Relaxed structures from a DFT study of the reaction GeH3* → GeH* + H2(g) (elimination from an adsorbed fragment; the group's H leaves with one of its own H atoms) at two bonded surface atoms (Si-GeH3 and Si-H) on otherwise H-covered Si(110)

They can include metastable forms and reference structures, such as a clean host or a free molecule. Learned potentials proposed many of the starting structures, and made any amorphous part.

A slab (GeH26Si60), relaxed in r2SCAN+rVV10 with the first 24 atoms held:
87
Lattice="11.5311 0 0 0 10.8716 0 0 0 25" pbc="T T F"
H 0 0.499 6
H 3.844 0.499 6
H 7.687 0.499 6
H 1.922 3.578 6
H 5.766 3.578 6
H 9.609 3.578 6
H 0 5.934 6
H 3.844 5.934 6
H 7.687 5.934 6
H 1.922 9.014 6
H 5.766 9.014 6
H 9.609 9.014 6
Si 0 1.359 7.217
Si 3.844 1.359 7.217
Si 7.687 1.359 7.217
Si 1.922 2.718 7.217
Si 5.766 2.718 7.217
Si 9.609 2.718 7.217
Si 0 6.795 7.217
Si 3.844 6.795 7.217
Si 7.687 6.795 7.217
Si 1.922 8.154 7.217
Si 5.766 8.154 7.217
Si 9.609 8.154 7.217
Si 0 -0.001 9.129
Si 3.846 0.001 9.13
Si 7.685 0.001 9.13
Si 1.923 4.078 9.129
Si 5.765 4.075 9.138
Si 9.607 4.078 9.129
Si 0 5.432 9.127
Si 3.845 5.434 9.128
Si 7.686 5.434 9.128
Si 1.923 9.515 9.128
Si 5.765 9.513 9.131
Si 9.608 9.515 9.128
Si -0.001 1.367 11.041
Si 3.847 1.36 11.049
Si 7.683 1.361 11.049
Si 1.924 2.719 11.047
Si 9.606 2.719 11.047
Si -0.001 6.79 11.044
Si 3.843 6.793 11.046
Si 7.687 6.793 11.046
Si 1.919 8.15 11.042
Si 5.765 8.149 11.048
Si 9.611 8.149 11.042
Si 5.765 2.725 11.071
Si -0.001 0.012 12.958
Si 1.921 4.076 12.969
Si 5.765 4.089 13.004
Si 9.608 4.076 12.969
Si -0.001 5.435 12.968
Si 3.838 5.441 12.971
Si 7.692 5.441 12.971
Si 1.913 9.518 12.952
Si 5.765 9.499 12.973
Si 9.616 9.518 12.952
Si 3.843 10.86 12.958
Si 7.687 10.86 12.958
Si -0.001 1.368 14.877
Si 3.848 1.354 14.862
Si 7.682 1.354 14.862
Si 1.928 2.703 14.877
Si 5.765 2.702 14.909
Si 9.601 2.704 14.877
Si -0.001 6.811 14.873
Si 3.82 6.817 14.873
Si 7.708 6.817 14.873
Si 5.765 8.132 14.893
Si 1.91 8.166 14.865
Si 9.619 8.166 14.866
H 3.85 0.489 16.082
H 7.68 0.489 16.082
H 11.53 0.487 16.084
H 1.937 3.577 16.091
H 9.592 3.577 16.091
H 0 5.945 16.092
H 3.756 5.944 16.082
H 7.772 5.942 16.081
H 1.909 9.041 16.078
H 5.765 9.014 16.101
H 9.62 9.04 16.079
Ge 5.766 3.669 17.1
H 5.762 5.188 17.167
H 4.531 3.155 17.84
H 7.006 3.162 17.837

A slab (GeH24Si60), relaxed in r2SCAN+rVV10 with the first 24 atoms held:
85
Lattice="11.5311 0 0 0 10.8716 0 0 0 25" pbc="T T F"
H 0 0.499 6
H 3.844 0.499 6
H 7.687 0.499 6
H 1.922 3.578 6
H 5.766 3.578 6
H 9.609 3.578 6
H 0 5.934 6
H 3.844 5.934 6
H 7.687 5.934 6
H 1.922 9.014 6
H 5.766 9.014 6
H 9.609 9.014 6
Si 0 1.359 7.217
Si 3.844 1.359 7.217
Si 7.687 1.359 7.217
Si 1.922 2.718 7.217
Si 5.766 2.718 7.217
Si 9.609 2.718 7.217
Si 0 6.795 7.217
Si 3.844 6.795 7.217
Si 7.687 6.795 7.217
Si 1.922 8.154 7.217
Si 5.766 8.154 7.217
Si 9.609 8.154 7.217
Si 7.689 0.001 9.135
Si 1.921 4.08 9.128
Si 5.766 4.075 9.129
Si 9.61 4.071 9.135
Si 3.846 5.433 9.121
Si 7.689 5.433 9.129
Si 11.526 5.438 9.133
Si 1.92 9.515 9.131
Si 5.768 9.515 9.132
Si 9.607 9.515 9.127
Si -0.001 10.87 9.128
Si 3.844 10.869 9.129
Si 1.928 2.711 11.038
Si 5.769 2.711 11.043
Si 3.842 6.812 11.022
Si 7.687 6.797 11.044
Si 0.013 1.35 11.051
Si 3.848 1.346 11.053
Si 7.685 1.354 11.062
Si 9.614 2.705 11.056
Si 11.517 6.806 11.05
Si 1.913 8.154 11.051
Si 5.772 8.162 11.056
Si 9.595 8.175 11.057
Si 3.85 5.406 12.895
Si 7.658 0.057 13.03
Si 1.912 4.069 12.953
Si 5.766 4.071 12.956
Si 9.608 4.075 12.966
Si 7.691 5.435 12.959
Si 11.529 5.436 12.959
Si 1.937 9.476 12.996
Si 5.772 9.508 12.993
Si 9.596 9.563 12.967
Si 0.014 10.864 12.976
Si 3.841 10.854 12.978
Si 3.921 6.736 14.806
Si 3.837 1.385 14.853
Si 11.498 1.37 14.876
Si 7.591 1.49 14.935
Si 1.894 2.701 14.861
Si 9.584 2.732 14.894
Si 0.009 6.789 14.878
Si 7.771 6.811 14.861
Si 1.97 8.068 14.913
Si 5.819 8.107 14.897
Si 9.656 8.187 14.852
Si 5.651 2.867 14.966
H 3.929 5.673 16.004
H 3.839 0.533 16.084
H 11.518 0.5 16.092
H 7.601 0.605 16.141
H 1.888 3.588 16.063
H 9.65 3.627 16.09
H 11.477 5.918 16.091
H 7.874 5.958 16.075
H 2.013 8.929 16.133
H 5.749 8.953 16.126
H 9.64 9.033 16.085
Ge 4.875 4.297 16.875
H 6.164 5.199 16.939
